Relaxed structures: GaAs/Al0.125Ga0.875As0.625Sb0.375 on GaAs(001)

Each layer is strained to the substrate's lattice, and an alloy is one quasirandom cell.

Bulk Al0.125Ga0.875As0.625Sb0.375, strained in its (001) plane (2 Al, 10 As, 14 Ga and 6 Sb atoms), relaxed in r2SCAN+rVV10:
32
Lattice="7.9917 0 0 0 7.9917 0 0 0 11.9608" pbc="T T T"
Ga 7.974 0.097 0.821
Ga 7.972 3.902 0.823
Ga 4.005 0.002 0.935
Ga 4.007 3.994 0.936
As 1.959 0.03 2.291
As 6.027 0.032 2.289
As 1.959 3.967 2.293
As 6.026 3.966 2.297
Ga 6.086 6 3.64
Ga 6.001 1.994 3.736
Ga 1.893 5.998 3.682
Ga 1.991 1.996 3.773
As 4.026 2 5.17
As 7.965 1.997 5.18
Sb 4.017 5.995 5.187
As 7.956 5.994 5.175
Ga 7.917 0.001 6.596
Al 7.899 3.993 6.593
Ga 4.088 0.11 6.698
Al 4.103 3.874 6.71
Sb 1.974 0.041 8.183
As 6.036 0.036 8.158
Sb 1.969 3.954 8.184
As 6.039 3.957 8.176
Ga 6.001 5.999 9.547
Ga 6.087 1.992 9.664
Ga 2.011 5.993 9.725
Ga 1.881 1.999 9.85
Sb 4.025 1.997 11.271
As 7.937 1.998 11.273
Sb 4.047 5.995 11.266
Sb 7.956 5.996 11.251

A superlattice of the two layers (2 Al, 41 As, 46 Ga and 7 Sb atoms), relaxed in r2SCAN:
96
Lattice="7.9917 0 0 0 7.9917 0 0 0 34.8975" pbc="T T T"
Ga 0.005 0.003 0.629
Ga 0.004 3.993 0.629
Ga 3.99 0.074 0.695
Ga 3.99 3.923 0.695
As 1.982 0.014 2.09
As 6.008 0.015 2.079
As 1.982 3.982 2.09
As 6.008 3.982 2.08
Ga 1.977 1.998 3.525
Ga 6.011 1.998 3.519
Ga 1.997 5.994 3.498
Ga 5.993 5.994 3.491
As 3.996 1.998 4.922
As 3.997 5.994 4.919
As 7.989 5.994 4.922
As 7.989 1.998 4.957
Ga 3.996 0 6.347
Ga 3.996 3.996 6.347
Ga 7.99 4.004 6.358
Ga 7.99 7.985 6.358
As 2 3.999 7.776
As 5.991 3.999 7.775
As 2 7.99 7.775
As 5.991 7.99 7.775
Ga 1.998 1.998 9.198
Ga 5.993 1.998 9.196
Ga 1.999 5.995 9.201
Ga 5.991 5.995 9.199
As 3.997 1.999 10.622
As 7.99 1.999 10.621
As 3.997 5.995 10.62
As 7.99 5.995 10.622
Ga 7.989 0.001 12.046
Ga 3.998 3.999 12.042
Ga 7.989 3.996 12.046
Ga 3.997 7.99 12.043
As 2 4 13.461
As 5.99 4.001 13.471
As 2 7.989 13.462
As 5.99 7.989 13.472
Ga 2.008 1.999 14.873
Ga 5.982 1.999 14.887
Ga 1.998 5.994 14.889
Ga 5.994 5.995 14.905
As 0.007 2.001 16.28
As 3.986 1.999 16.322
As 0.009 5.995 16.321
As 3.987 5.994 16.324
Ga 0.01 0.024 17.716
Ga 3.984 0.001 17.747
Ga 0.01 3.976 17.72
Ga 3.986 3.997 17.75
As 6.008 0.016 19.129
As 6.008 3.982 19.136
As 1.981 0.016 19.18
As 1.982 3.983 19.183
Ga 6.054 6 20.514
Ga 1.994 1.997 20.645
Ga 6 1.994 20.577
Ga 1.915 5.998 20.584
As 4.035 2 22.045
As 7.958 1.998 22.045
As 7.946 5.993 22.042
Sb 4.019 5.993 22.105
Ga 7.92 0 23.475
Al 7.899 3.993 23.474
Ga 4.092 0.12 23.595
Al 4.106 3.861 23.608
Sb 1.972 0.044 25.083
As 6.042 0.036 25.053
Sb 1.966 3.948 25.084
As 6.045 3.954 25.07
Ga 6.001 5.997 26.447
Ga 6.088 1.99 26.565
Ga 2.011 5.992 26.634
Ga 1.877 1.998 26.767
Sb 4.032 1.996 28.185
As 7.927 1.997 28.189
Sb 4.053 5.994 28.181
Sb 7.95 5.996 28.166
Ga 7.96 0.098 29.708
Ga 7.959 3.899 29.705
Ga 4.018 0.002 29.823
Ga 4.019 3.993 29.821
As 1.956 0.035 31.16
As 6.029 0.036 31.215
As 1.957 3.961 31.158
As 6.03 3.96 31.214
Ga 1.884 5.993 32.535
Ga 6.106 5.994 32.57
Ga 1.993 1.999 32.651
Ga 5.997 1.998 32.691
Sb 3.986 5.994 34.047
As 0.009 1.998 34.101
As 3.985 1.998 34.101
As 0.009 5.994 34.092
